Relaxed surfaces of Co2AlRh3S8 (R-3m)

Miller indices refer to the conventional cell with roughly a = 7.0 Å, c = 17.0 Å. A slab's termination, or an adsorbate's site, needn't be the most stable one. Unless it was free, the lattice is the bulk crystal's, which may come from another functional.

A (01-12) slab (3 Al, 6 Co, 9 Rh and 24 S atoms, net moment 0.1 μB), relaxed in r2SCAN+rVV10 with the first 14 atoms held:
42
Lattice="6.9066 0 0 0 6.9731 0 0 0 27.9257" pbc="T T F"
S 0.298 3.487 12.077
S 3.499 3.487 12.098
S 0.288 0 12.243
Rh 1.894 1.743 12.171
Rh 1.894 5.23 12.171
S 3.489 0 12.265
Co 5.361 3.487 13.4
S 1.935 1.631 14.539
S 1.935 5.342 14.539
Al 0.2 0 14.624
Rh 3.654 0 14.624
S 5.373 1.631 14.709
S 5.373 5.342 14.709
Co 1.947 3.487 15.849
S 6.872 0 7.339
S 3.733 3.487 7.325
S 3.746 0 7.419
S 6.872 3.487 7.351
Rh 5.304 1.723 7.454
Rh 5.304 5.25 7.454
Co 1.833 0 8.484
Al 3.511 3.487 9.634
S 5.304 1.876 9.689
Rh 0.09 3.487 9.735
S 5.304 5.097 9.689
S 1.82 1.845 9.806
S 1.82 5.128 9.806
Co 5.341 0 10.952
S 3.797 3.487 17.046
S 0.16 0 17.107
S 3.797 0 17.065
Rh 5.447 1.836 17.05
Rh 5.447 5.137 17.05
S 0.154 3.487 17.165
Co 2.021 0 18.462
Co 5.38 0 18.826
Al 3.537 3.487 19.309
Rh 0.315 3.487 19.403
S 5.411 2.006 19.593
S 5.411 4.967 19.593
S 1.973 1.871 19.74
S 1.973 5.102 19.74

A (10-10) slab (6 Al, 12 Co, 18 Rh and 48 S atoms), relaxed in r2SCAN+rVV10:
84
Lattice="6.9731 0 0 0 16.8356 0 0 0 26.5472" pbc="T T F"
S 1.519 15.489 7.517
S 4.797 14.977 7.576
S 3.558 13.237 8.065
S 0.024 4.5 8.29
S 6.656 12.656 8.325
Co 6.782 14.764 8.335
Rh 3.328 16.589 8.299
S 3.537 4.397 8.408
S 5.133 9.203 8.489
Rh 4.787 11.478 8.558
Co 6.943 2.378 8.824
S 1.849 10.137 9.002
S 5.061 1.28 9.165
S 1.881 1.375 9.254
Rh 1.779 5.596 9.369
Rh 5.276 5.636 9.37
Al 0.032 9.047 9.645
Al 3.532 2.81 10.15
Co 3.552 9.152 10.162
Rh 0.099 11.48 10.179
S 0.074 6.916 10.325
S 3.507 6.888 10.321
Co 3.662 13.38 10.267
S 6.968 15.503 10.352
S 3.46 15.596 10.359
Rh 1.748 0.039 11.223
Rh 5.221 0.014 11.194
S 1.895 4.258 11.193
S 5.149 4.264 11.176
S 1.806 12.663 11.336
S 5.431 12.615 11.417
S 3.498 1.4 12.119
S 6.968 1.311 12.216
S 0.103 9.977 12.218
Co 0.031 3.554 12.266
Rh 3.513 5.557 12.284
Al 0.11 14.036 12.283
Co 0.068 7.698 12.442
S 3.629 9.876 12.359
S 5.418 15.542 13.141
Rh 1.873 11.243 13.226
S 1.661 15.56 13.173
Rh 5.36 11.212 13.316
S 1.931 6.914 13.398
S 5.148 6.895 13.366
Co 3.555 14.761 14.096
S 0.143 12.579 14.181
Rh 0.027 0.063 14.255
Co 3.518 2.066 14.273
S 3.481 4.309 14.322
Al 3.597 8.418 14.257
S 3.59 12.482 14.324
S 0.011 4.219 14.42
S 1.945 9.839 15.125
S 5.294 9.79 15.205
S 5.382 1.363 15.345
Rh 1.734 5.605 15.344
Rh 5.235 5.58 15.316
S 1.663 1.356 15.363
S 6.946 6.858 16.18
S 3.482 6.951 16.187
S 3.562 15.544 16.213
S 0.021 15.568 16.219
Co 0.176 9.072 16.274
Al 0.046 2.809 16.389
Rh 3.588 10.968 16.363
Co 0.065 13.302 16.376
Al 3.524 13.407 16.873
Rh 5.266 0.025 17.169
Rh 1.79 16.82 17.17
S 5.367 4.243 17.284
S 1.574 4.34 17.374
S 5.335 12.319 17.538
Co 3.456 3.243 17.718
Rh 1.301 10.974 17.978
S 1.655 13.246 18.035
S 0.051 1.224 18.132
S 3.51 1.12 18.25
Rh 6.813 5.863 18.241
Co 3.294 7.688 18.206
S 3.17 9.796 18.217
S 0.07 9.216 18.476
S 5.003 6.962 19.024
S 1.309 7.477 18.965

A (11-20) slab (3 Al, 6 Co, 9 Rh and 24 S atoms, net moment 0.7 μB), relaxed in r2SCAN+rVV10 with the first 14 atoms held:
42
Lattice="6.9066 0 0 -0.1336 9.8136 0 0 0 23.1685" pbc="T T F"
S 5.188 0.085 10.657
S 1.585 9.728 10.657
Rh 5.147 2.453 10.769
Rh 1.626 7.36 10.769
S 5.105 4.822 10.881
S 1.668 4.992 10.881
Co 1.707 1.225 12.512
S 3.551 2.547 12.512
S 6.752 2.526 12.512
Al -0.067 4.907 12.512
Rh 3.386 4.907 12.512
S 0.021 7.288 12.512
S 3.222 7.266 12.512
Co 5.066 8.589 12.512
S 5.752 4.82 7.262
S 1.016 4.993 7.261
S 5.183 0.219 7.371
S 1.577 9.594 7.369
Rh 5.321 2.55 7.492
Rh 1.447 7.261 7.488
Al 3.445 0 8.92
S 3.533 2.444 8.989
Co 1.657 3.74 9.013
Co 5.117 6.075 9.015
S 3.239 7.367 8.988
Rh 6.77 9.812 9.045
S 6.822 2.322 9.131
S -0.048 7.489 9.133
S 5.089 4.807 14.149
S 1.681 5.004 14.149
S 5.269 0.097 14.284
Rh 5.178 2.408 14.318
Rh 1.592 7.404 14.313
S 1.506 9.712 14.251
Co 1.85 2.999 15.128
Co 4.903 6.822 15.112
Al 3.442 0.007 15.607
Rh -0.127 9.803 15.84
S 6.867 2.302 15.975
S 6.804 7.499 15.962
S 3.644 2.173 16.214
S 3.117 7.653 16.215

A (10-14) slab (3 Al, 6 Co, 9 Rh and 24 S atoms, net moment 0.7 μB), relaxed in r2SCAN+rVV10 with the first 14 atoms held:
42
Lattice="6.9731 0 0 0 9.8145 0 0 0 23.1137" pbc="T T F"
S 1.855 0.015 10.641
S 5.118 0.015 10.641
Rh 1.743 2.383 10.632
Rh 5.23 2.383 10.632
S 1.631 4.752 10.623
S 5.342 4.752 10.623
Co 3.487 6.062 10.629
Co 0 8.519 10.635
S 3.487 2.267 12.226
S 0 2.434 12.238
Al 0 4.813 12.358
Rh 3.487 9.72 12.358
S 0 7.193 12.478
S 3.487 7.359 12.491
S 1.634 5.028 7.143
S 5.339 5.028 7.143
S 1.846 9.645 7.099
S 5.127 9.645 7.099
Rh 1.751 7.33 7.406
Rh 5.222 7.33 7.406
Co 0 0.615 7.967
Co 3.487 4.358 8.116
S 0 7.203 8.769
S 3.487 7.386 8.81
Al 3.487 9.797 8.775
Rh 0 4.892 8.861
S 3.487 2.33 9.047
S 0 2.524 9.061
S 1.736 9.603 13.992
S 5.237 9.603 13.992
Co 0 1.201 14.1
S 1.661 4.88 14.121
S 5.312 4.88 14.121
Rh 1.732 7.254 14.114
Rh 5.241 7.254 14.114
Co 3.487 3.394 14.248
Al 3.487 0.028 15.409
Rh 0 4.671 15.647
S 0 7.055 15.727
S 3.487 7.524 15.762
S 0 2.444 15.852
S 3.487 2.137 16.112

A (11-20) slab (6 Al, 12 Co, 18 Rh and 48 S atoms), relaxed in r2SCAN+rVV10:
84
Lattice="6.9066 0 0 -0.2672 19.6272 0 0 0 24.7996" pbc="T T F"
S 6.612 2.743 7.036
S 0.218 6.985 6.974
S 3.468 7.293 7.161
S 3.379 2.81 7.302
Rh 3.177 5.078 7.645
Al 6.749 4.883 7.67
Co 5.355 8.089 7.816
Co 1.516 2.021 8.19
Rh 5.077 2.546 8.936
Rh 1.743 7.203 8.884
S 1.618 9.638 8.902
S 5.11 10.011 8.929
S 5.615 14.642 8.898
S 0.877 14.879 8.919
S 5.175 0.144 8.976
S 4.969 4.89 9.035
Rh 5.253 12.406 9.006
Rh 1.231 17.105 9.041
S 1.413 19.523 8.989
S 1.573 4.894 9.171
Al 3.307 9.867 10.488
S 3.411 12.31 10.536
S 0.088 7.455 10.607
Rh -0.075 9.822 10.587
S 3.069 17.146 10.575
Al 3.212 19.577 10.554
S 6.718 2.345 10.679
S 3.552 2.363 10.72
S 3.269 7.45 10.68
S 6.708 12.147 10.685
Co 1.528 13.585 10.665
Co 4.974 15.917 10.658
Rh 6.597 19.616 10.666
Co 5.125 6.182 10.848
S -0.187 17.311 10.762
Co 1.666 3.555 10.89
S 1.626 9.734 12.2
S 5.046 9.925 12.174
S 1.481 19.538 12.244
S 5.154 0.05 12.281
Rh 5.053 12.305 12.32
Rh 1.636 7.359 12.4
Rh 1.502 17.173 12.4
Rh 5.125 2.413 12.479
S 5.024 14.668 12.519
S 5.132 4.793 12.626
S 1.646 4.985 12.599
S 1.523 14.807 12.556
Co 1.606 11.163 13.91
Co 5.053 8.537 13.952
S 3.191 17.035 14.038
Co 1.743 1.134 14.135
S 3.47 2.572 14.114
S 0.003 7.268 14.119
S 3.46 12.373 14.121
S 6.626 12.356 14.08
Rh 3.314 14.73 14.134
Co 4.937 18.429 14.142
Rh 3.347 4.896 14.213
S 3.183 7.263 14.193
Al 6.699 14.769 14.246
S -0.065 17.2 14.224
S 6.767 2.408 14.264
Al -0.035 4.852 14.312
S 1.7 9.824 15.628
Rh 4.925 2.313 15.794
S 5.21 9.828 15.764
S 5.003 14.574 15.824
S 1.591 14.823 15.811
Rh 1.773 17.241 15.759
S 4.563 0.076 15.902
S 5.068 4.707 15.871
S 1.653 5.081 15.898
Rh 1.528 7.516 15.916
Rh 5.1 12.172 15.864
S 2.127 19.467 15.881
Co 1.755 12.697 16.61
Co 4.823 6.629 16.984
Al 3.429 9.836 17.129
Rh 0.095 9.64 17.154
S -0.108 11.908 17.498
S 6.709 7.426 17.639
S 3.053 7.734 17.826
S 3.566 11.976 17.764

A (02-21) slab (8 Al, 16 Co, 24 Rh and 64 S atoms), relaxed in r2SCAN+rVV10:
112
Lattice="11.9239 0 0 4.0778 13.3366 0 0 0 26.228" pbc="T T F"
S 9.8 9.725 7.626
S 10.849 13.135 7.622
S 1.727 3.117 7.946
S 3.811 9.775 7.92
S 2.859 6.418 8.047
S 4.884 13.093 8.064
S 8.29 3.11 8.185
S 9.204 6.14 8.172
Al 11.364 11.112 8.228
Rh 8.99 11.84 8.571
Rh 7.32 5.059 8.742
Rh 11.884 1.864 8.775
Rh 12.899 5.146 8.767
Rh 13.987 8.488 8.766
Co 5.743 9.176 8.75
Rh 14.991 11.818 8.772
Co 3.624 2.555 8.881
Co 7.891 1.207 9.027
Co 9.958 7.926 9.024
S 10.957 3.947 9.246
S 3.966 0.458 9.439
S 10.017 0.558 9.447
S 5.167 4.047 9.387
S 6.096 7.091 9.385
S 12.083 7.269 9.442
S 7.112 10.753 9.438
S 13.101 10.572 9.458
Al 4.051 6.044 10.027
Al 6.016 12.76 10.088
S 0.864 1.457 10.812
S 1.989 4.977 10.787
S 2.971 8.074 10.798
S 9.867 11.575 10.841
S 4.016 11.656 10.82
S 7.836 4.895 10.929
S 6.858 1.532 11.012
S 8.914 8.235 11.005
Co 9.997 4.239 11.245
Co 11.931 10.934 11.387
Rh 4.927 0.313 11.609
Rh 10.907 0.303 11.642
Rh 5.981 3.654 11.609
Rh 7 6.963 11.605
Rh 12.988 6.978 11.628
Rh 7.998 10.329 11.603
Co 1.944 3.059 11.998
Co 4.008 9.708 11.988
S 5.033 5.754 12.224
S 7.047 12.433 12.251
S 4.089 2.399 12.358
S 11.045 5.867 12.444
S 6.149 9.06 12.351
S 9.932 2.312 12.456
S 12.001 8.976 12.469
S 13.06 12.526 12.482
Al 7.911 1.224 13.118
Al 9.973 7.896 13.103
S 8.902 9.93 13.738
S 5.883 0.144 13.751
S 6.839 3.254 13.777
S 7.952 6.808 13.764
S 11.735 0.06 13.87
S 13.795 6.72 13.864
S 12.851 3.366 13.996
S 14.916 10.024 13.97
Co 4.016 6.061 14.222
Co 6.03 12.749 14.232
Rh 4.897 2.142 14.593
Rh 10.884 2.157 14.616
Rh 11.904 5.466 14.612
Rh 6.977 8.817 14.578
Rh 12.958 8.808 14.612
Rh 13.964 12.127 14.617
Co 10.031 11.522 14.832
Co 7.886 4.881 14.976
S 8.97 0.885 15.216
S 11.026 7.588 15.208
S 10.047 4.225 15.29
S 2.989 1.046 15.422
S 3.971 4.143 15.433
S 5.096 7.663 15.409
S 6.021 10.8 15.4
S 12.095 10.882 15.379
Al 4.023 9.696 16.133
Al 1.909 3.076 16.193
S 5.801 1.851 16.778
S 11.788 2.028 16.834
S 12.716 5.072 16.834
S 7.868 8.562 16.774
S 13.918 8.662 16.781
S 14.85 11.704 16.781
S 8.861 11.885 16.761
S 6.928 5.172 16.975
Co 7.926 1.194 17.197
Co 9.994 7.913 17.193
Co 2.335 6.565 17.338
Rh 6.001 7.256 17.445
Rh 6.971 10.639 17.448
Rh 3.897 0.632 17.454
Rh 4.985 3.974 17.453
Rh 10.563 4.062 17.478
Co 4.294 13.281 17.472
Rh 12.972 10.616 17.649
S 8.681 2.98 18.048
S 9.597 6.012 18.036
Al 10.599 11.345 17.988
S 3.101 2.702 18.174
S 5.154 9.364 18.157
S 4.232 6.004 18.271
S 6.228 12.682 18.299
S 11.113 9.323 18.599
S 12.162 12.731 18.594

A (10-17) slab (10 Al, 20 Co, 30 Rh and 80 S atoms), relaxed in r2SCAN+rVV10:
140
Lattice="13.9461 0 0 -3.4865 15.167 0 0 0 25.512" pbc="T T F"
S 7.569 2.397 7.644
S 0.685 2.565 7.576
S 2.792 2.612 7.606
S 9.796 2.098 7.758
S 5.368 9.951 7.87
S -1.613 10.072 7.867
S 1.776 10.123 7.907
S 9.18 14.756 7.931
S 8.692 10.405 7.962
S 4.941 14.288 8.285
Rh 7.025 15.147 8.305
Rh 1.826 12.304 8.611
Rh 8.572 12.632 8.622
Al 7.167 4.429 8.697
Al 0.193 4.517 8.696
Rh 4.884 12.047 8.664
Rh -2.006 12.148 8.738
S -1.618 14.435 8.717
S 0.082 6.879 8.79
S 7.042 6.866 8.795
S 1.676 14.646 8.755
S 10.489 7.384 8.927
S 3.517 7.254 8.982
Co 0.072 9.16 8.954
Co 7.112 9.184 8.958
Co 6.998 0.656 9.144
Co 0.214 0.755 9.059
Rh 3.586 9.609 9.383
Rh 10.525 9.776 9.359
Co 3.444 3.036 9.641
Co 10.465 2.984 9.665
S 5.296 4.361 9.935
S 12.25 4.392 9.907
S 6.796 12.044 9.944
S -0.039 12.057 9.905
S 8.845 4.483 10.136
S 3.303 11.866 10.149
S 10.214 12.055 10.065
S 1.806 4.453 10.212
Rh 5.267 6.697 10.449
Rh 12.227 6.772 10.409
Al 0.035 14.403 10.411
Rh 1.797 6.752 10.515
Rh 8.785 6.802 10.462
Al 6.929 14.305 10.591
S -1.788 9.082 11
S 1.866 9.073 11.006
S 8.827 9.135 10.967
S 5.198 9.004 11.054
S 3.5 1.439 11.218
S 10.412 1.417 11.238
S 0.016 1.573 11.209
S 6.964 1.579 11.244
Co 0.036 10.338 11.364
Co 6.981 10.335 11.402
Rh -0.023 3.913 11.646
Rh 7.02 3.917 11.628
S -0.011 6.247 12.016
S 7.027 6.248 11.998
S 10.537 6.563 12.015
S 3.543 6.436 12.067
Co 3.456 12.711 12.083
Co 10.472 12.789 12.05
S -1.611 14.046 12.205
S 1.599 13.994 12.246
S 5.262 14.043 12.213
S 8.566 13.982 12.242
Al 3.504 8.67 12.736
Al 10.491 8.774 12.729
Rh 5.238 1.137 12.801
Rh 12.176 1.121 12.751
Rh 1.743 1.158 12.786
Rh 8.692 1.162 12.809
S 12.241 3.455 13.236
S 1.536 3.449 13.334
S 5.419 3.474 13.289
S 8.6 3.456 13.308
Co 3.473 4.594 13.434
Co 10.41 4.788 13.39
S 3.432 10.898 13.433
S 10.399 10.991 13.427
S -0.046 11.186 13.447
S 6.913 11.219 13.483
Rh -0.027 13.525 13.863
Rh 6.912 13.55 13.863
Co -0.022 7.05 14.134
Co 6.976 7.148 14.062
S 10.442 0.703 14.316
S -0.027 0.821 14.274
S 3.516 0.687 14.392
S 6.957 0.898 14.405
S 8.777 8.419 14.418
S 1.822 8.296 14.462
S -1.836 8.375 14.488
S 5.151 8.384 14.471
Al -0.192 3.049 14.971
Rh 1.71 10.614 14.987
Rh -1.805 10.705 15.004
Rh 5.163 10.709 15.034
Rh 8.678 10.734 15.026
Al 7.077 3.158 15.12
S 3.372 5.472 15.346
S 10.599 5.565 15.348
S 1.71 12.919 15.375
S 8.65 13.061 15.439
S -1.799 13.016 15.466
S 5.105 13.035 15.458
S 0.028 5.32 15.626
S 7.003 5.5 15.586
Co 10.399 14.396 15.831
Co 3.313 14.392 15.893
Rh 3.509 7.744 16.104
Rh 10.385 7.832 16.121
Co 10.384 1.46 16.499
Co -0.007 8.184 16.512
Co 6.965 8.473 16.478
S 3.427 10.106 16.514
S 10.422 10.183 16.513
Co 4.062 1.492 16.622
S -0.052 10.484 16.659
S 6.923 10.699 16.702
S 12.166 2.823 16.806
S 8.756 3.047 16.765
S 5.44 3.2 16.79
Rh 5.01 5.436 16.759
Rh 8.994 5.385 16.778
Al -0.009 12.825 16.778
Al 6.874 13.179 16.847
Rh 1.887 4.975 16.941
Rh 12.097 5.152 16.891
Rh 0.472 2.493 17.324
S 0.526 0.309 17.534
S 5.717 0.161 17.621
S 2.605 2.871 17.613
S 1.681 7.187 17.552
S 12.203 7.324 17.586
S 5.34 7.525 17.59
S 8.593 7.489 17.578
S 0.245 14.717 18.036
S 6.739 14.984 18.031

A (11-23) slab (8 Al, 16 Co, 24 Rh and 64 S atoms), relaxed in r2SCAN+rVV10:
112
Lattice="12.0394 0 0 3.8854 13.2554 0 0 0 26.186" pbc="T T F"
Rh 0.958 1.424 7.551
S 4.702 0.387 7.716
S 6.727 6.991 7.783
S 12.032 3.435 7.939
S 12.7 6.932 7.898
S 13.778 10.317 7.928
S 11.091 0.357 7.975
S 5.897 3.686 8.005
S 7.738 10.306 8.041
Rh 10.135 2.326 8.686
Rh 12.172 8.959 8.669
Al 4.184 2.372 8.804
Rh 4.985 5.76 8.754
Co 8.621 6.447 8.765
Rh 6.864 12.399 8.76
Co 10.456 13.079 8.801
Al 6.003 8.953 8.859
Co 12.992 5.137 9.026
Co 14.919 11.707 9.075
S 3.99 7.832 9.182
S 2.115 1.187 9.378
S 8.996 4.341 9.377
S 3.096 4.455 9.363
S 10.03 8.015 9.45
S 10.908 10.982 9.396
S 5.017 11.104 9.447
S 8.079 1.334 9.459
Rh 6.983 3.328 10.14
Rh 8.902 9.965 10.148
S 10.871 2.114 10.835
S 5.871 5.291 10.76
S 12.844 8.748 10.834
S 7.81 11.937 10.821
S 5.032 2.205 10.918
S 6.965 8.852 10.935
S 11.914 5.45 10.988
S 13.85 12.075 11.017
Co 2.989 8.13 11.169
Co 0.977 1.497 11.302
Rh 9.013 0.903 11.612
Rh 3.972 4.213 11.608
Al 9.982 4.221 11.567
Rh 10.967 7.545 11.587
Al 11.928 10.84 11.591
Rh 5.898 10.837 11.657
Co 5.002 0.238 12.019
Co 6.931 6.881 12.008
S 8.06 2.997 12.223
S 10.005 9.62 12.218
S 9.088 6.278 12.332
S 2.044 3.118 12.447
S 2.936 6.205 12.407
S 11.032 12.893 12.381
S 3.976 9.728 12.463
S 4.851 12.818 12.453
Rh 12.984 5.101 13.076
Rh 14.904 11.707 13.108
S 9.919 0.433 13.737
S 10.997 3.989 13.731
S 11.872 7.079 13.721
S 4.816 3.914 13.803
S 12.912 10.602 13.777
S 6.76 10.529 13.852
S 3.902 0.555 13.962
S 5.843 7.187 13.966
Co 6.961 3.314 14.166
Co 8.917 9.926 14.176
Rh 9.95 5.97 14.528
Rh 2.95 2.649 14.572
Al 3.92 5.967 14.593
Rh 4.881 9.263 14.597
Al 5.866 12.586 14.617
Rh 11.876 12.594 14.577
Co 10.985 2.055 14.883
Co 12.86 8.678 15.015
S 1.997 4.732 15.167
S 8.883 7.956 15.25
S 3.934 11.357 15.196
S 6.931 1.347 15.267
S 1.091 1.438 15.349
S 8.038 4.871 15.364
S 3.004 8.059 15.35
S 9.977 11.516 15.424
Rh 4.979 0.224 16.045
Rh 6.946 6.843 16.037
S 3.883 2.218 16.726
S 10.831 5.703 16.737
S 5.818 8.792 16.734
S 9.848 2.364 16.808
S 4.939 5.826 16.788
S 12.752 12.353 16.821
S 6.852 12.467 16.807
S 11.858 8.975 17.003
Co 12.968 5.101 17.109
Co 14.896 11.67 17.158
Al 9.845 7.854 17.325
Al 7.779 1.18 17.38
Co 5.39 3.729 17.387
Rh 8.984 4.409 17.425
Co 7.229 10.36 17.417
Rh 10.863 11.047 17.43
Rh 1.827 1.226 17.499
Rh 3.676 7.849 17.515
S 8.11 6.501 18.143
S 11.97 0.116 18.244
S 12.912 3.196 18.209
S 9.951 13.121 18.179
S 2.069 6.492 18.256
S 3.15 9.876 18.287
S 9.122 9.816 18.401
S 7.261 3.165 18.468
Rh 11.006 2.127 18.634

A (20-25) slab (10 Al, 20 Co, 30 Rh and 80 S atoms, net moment 0.4 μB), relaxed in r2SCAN+rVV10:
140
Lattice="13.9461 0 0 -3.4865 15.0755 0 0 0 25.5798" pbc="T T F"
S -0.753 3.535 7.601
S 6.205 3.665 7.613
S 5.135 10.922 7.684
S 1.719 11.009 7.745
S 4.133 3.702 7.808
S 11.022 3.675 7.78
S -1.851 11.16 7.766
S 8.647 11.205 7.922
Rh 10.574 1.537 8.384
Rh 3.728 1.555 8.387
S 1.751 6.526 8.591
Rh 8.801 8.993 8.598
S 5.324 6.682 8.672
S 8.653 6.669 8.747
S 12.19 6.728 8.724
Rh 1.532 8.919 8.702
Rh -1.538 9.075 8.715
Co -0.033 11.977 8.742
Rh 5.459 8.933 8.819
Co 6.734 11.931 8.834
Al -0.074 5.274 8.87
S 3.507 14.067 8.86
S 6.98 14.242 8.911
S 10.44 14.164 8.939
S 0.011 14.251 8.888
Co 3.625 5.407 9.213
Co 10.438 5.413 9.21
Al 3.452 11.736 9.169
Al 10.447 11.868 9.297
Co 6.918 3.069 9.624
Co -0.014 2.836 9.704
S 1.952 1.808 9.847
S 3.481 9.358 9.85
S 8.785 1.798 9.891
S 10.528 9.469 9.93
S 5.177 1.725 10.096
S 12.058 1.698 10.074
S 7.206 9.333 10.066
S 0.029 9.498 10.144
Rh 6.937 7.033 10.403
Rh 5.224 14.556 10.444
Rh 1.788 14.524 10.461
Rh 8.716 14.518 10.54
Rh -1.732 14.575 10.462
Rh -0.021 7.325 10.563
S 5.22 12.208 10.903
S 1.903 12.225 10.98
S 8.916 12.236 11.134
S -1.835 12.289 11.059
S -0.032 4.573 11.169
S 6.977 4.736 11.188
S 3.498 4.537 11.263
S 10.439 4.551 11.276
Co 7.053 11.043 11.461
Co 0.038 11.125 11.498
Al 3.484 2.21 11.721
Al 10.385 2.209 11.657
Co 3.462 8.562 11.957
Co 10.44 8.578 12
S 0.042 14.955 11.985
S 3.51 14.777 12.051
S 10.49 14.81 12.091
S 6.913 14.964 12.055
S -1.646 7.286 12.243
S 1.611 7.286 12.223
S 5.311 7.276 12.173
S 8.575 7.273 12.178
Rh 3.523 12.531 12.72
Rh 1.75 4.989 12.767
Rh 5.225 4.979 12.793
Rh 8.696 4.991 12.806
Rh 12.193 4.982 12.793
Rh 10.51 12.55 12.816
S 8.809 2.694 13.347
S 12.062 2.681 13.328
S 1.866 2.692 13.394
S 5.12 2.691 13.399
S 3.5 10.27 13.413
S -0.049 10.106 13.488
S 6.974 10.103 13.479
S 10.491 10.281 13.49
Co -0.012 1.417 13.589
Co 6.97 1.379 13.568
Al 6.907 7.771 13.841
Al -0.032 7.783 13.9
Co -0.008 13.908 13.927
Co 7.023 13.948 14.042
S 0.011 5.427 14.299
S 6.955 5.444 14.316
S 3.477 5.221 14.387
S 10.448 5.403 14.417
S 1.909 12.848 14.394
S 5.126 12.807 14.462
S -1.819 12.809 14.602
S 8.881 12.839 14.553
Rh 10.454 2.66 15.007
Rh 5.211 10.511 15.031
Rh 8.734 10.54 15.045
Rh 1.754 10.577 14.983
Rh -1.734 10.524 15.114
Rh 3.483 2.911 15.192
S 3.544 0.447 15.29
S 10.491 0.485 15.407
S 1.679 8.313 15.445
S 8.583 8.27 15.457
S 5.305 8.18 15.614
S -0.014 0.604 15.692
S 7.009 0.56 15.665
S -1.535 8.232 15.749
Co 3.419 6.936 15.911
Co 10.46 7.154 15.87
Al 3.497 13.262 16.244
Co 6.97 4.536 16.364
Co 0.16 4.583 16.363
Al 10.449 13.292 16.372
S 6.948 10.791 16.602
S 0.042 10.954 16.616
S 3.467 10.958 16.577
Co -0.057 13.683 16.595
Rh 1.977 0.998 16.735
Al 10.414 4.711 16.71
S 10.453 10.958 16.663
Rh 8.948 0.909 16.846
Rh 5.066 1.017 16.76
Co 6.976 13.055 16.818
Rh 11.995 1.047 16.856
S 1.842 3.251 16.877
S 5.172 3.334 16.886
S 8.731 3.254 16.855
S 12.231 3.446 16.985
Rh 7.091 8.431 17.141
Rh 0.255 8.531 17.159
S 0.65 6.35 17.735
S 7.537 6.304 17.769
S 5.173 13.901 17.782
S 1.788 14.017 17.766
S 8.727 14.03 17.806
S 2.718 6.363 17.933
S -1.803 14.081 17.877
S 9.708 6.453 17.964
